Relaxed structures: GeH on ZrNCl

In the stack, the two sheets are strained by up to about 3% to share a cell.

The stack (Cl8Ge6H6N8Zr8), relaxed in r2SCAN+rVV10:
36
Lattice="7.0705 0 0 -3.5353 6.1233 0 0 0 26.7399" pbc="T T F"
Cl 1.768 1.02 6.947
Cl 5.303 1.021 6.947
Cl 0 4.082 6.947
Cl 3.535 4.082 6.947
Zr 0 0 8.774
Zr 3.535 0 8.774
Zr -1.767 3.062 8.774
Zr 1.767 3.062 8.774
N 0 2.041 9.254
N 3.535 2.041 9.254
N -1.768 5.103 9.254
N 1.767 5.103 9.254
N 0 0 10.98
N 3.535 0 10.98
N -1.767 3.061 10.98
N 1.767 3.062 10.98
Zr 0 2.041 11.461
Zr 3.535 2.041 11.459
Zr -1.768 5.103 11.46
Zr 1.767 5.103 11.46
Cl 1.761 1.026 13.286
Cl 5.299 1.015 13.29
Cl 0.002 4.084 13.296
Cl 3.544 4.08 13.279
H 2.671 0.167 15.938
H -0.867 2.213 15.936
H 2.661 4.253 15.943
Ge 2.669 0.17 17.475
Ge -0.869 2.212 17.475
Ge 2.666 4.251 17.479
Ge 0.31 0.17 18.183
Ge 3.845 2.21 18.183
Ge 0.31 4.253 18.185
H 0.31 0.17 19.723
H 3.846 2.211 19.723
H 0.309 4.252 19.724
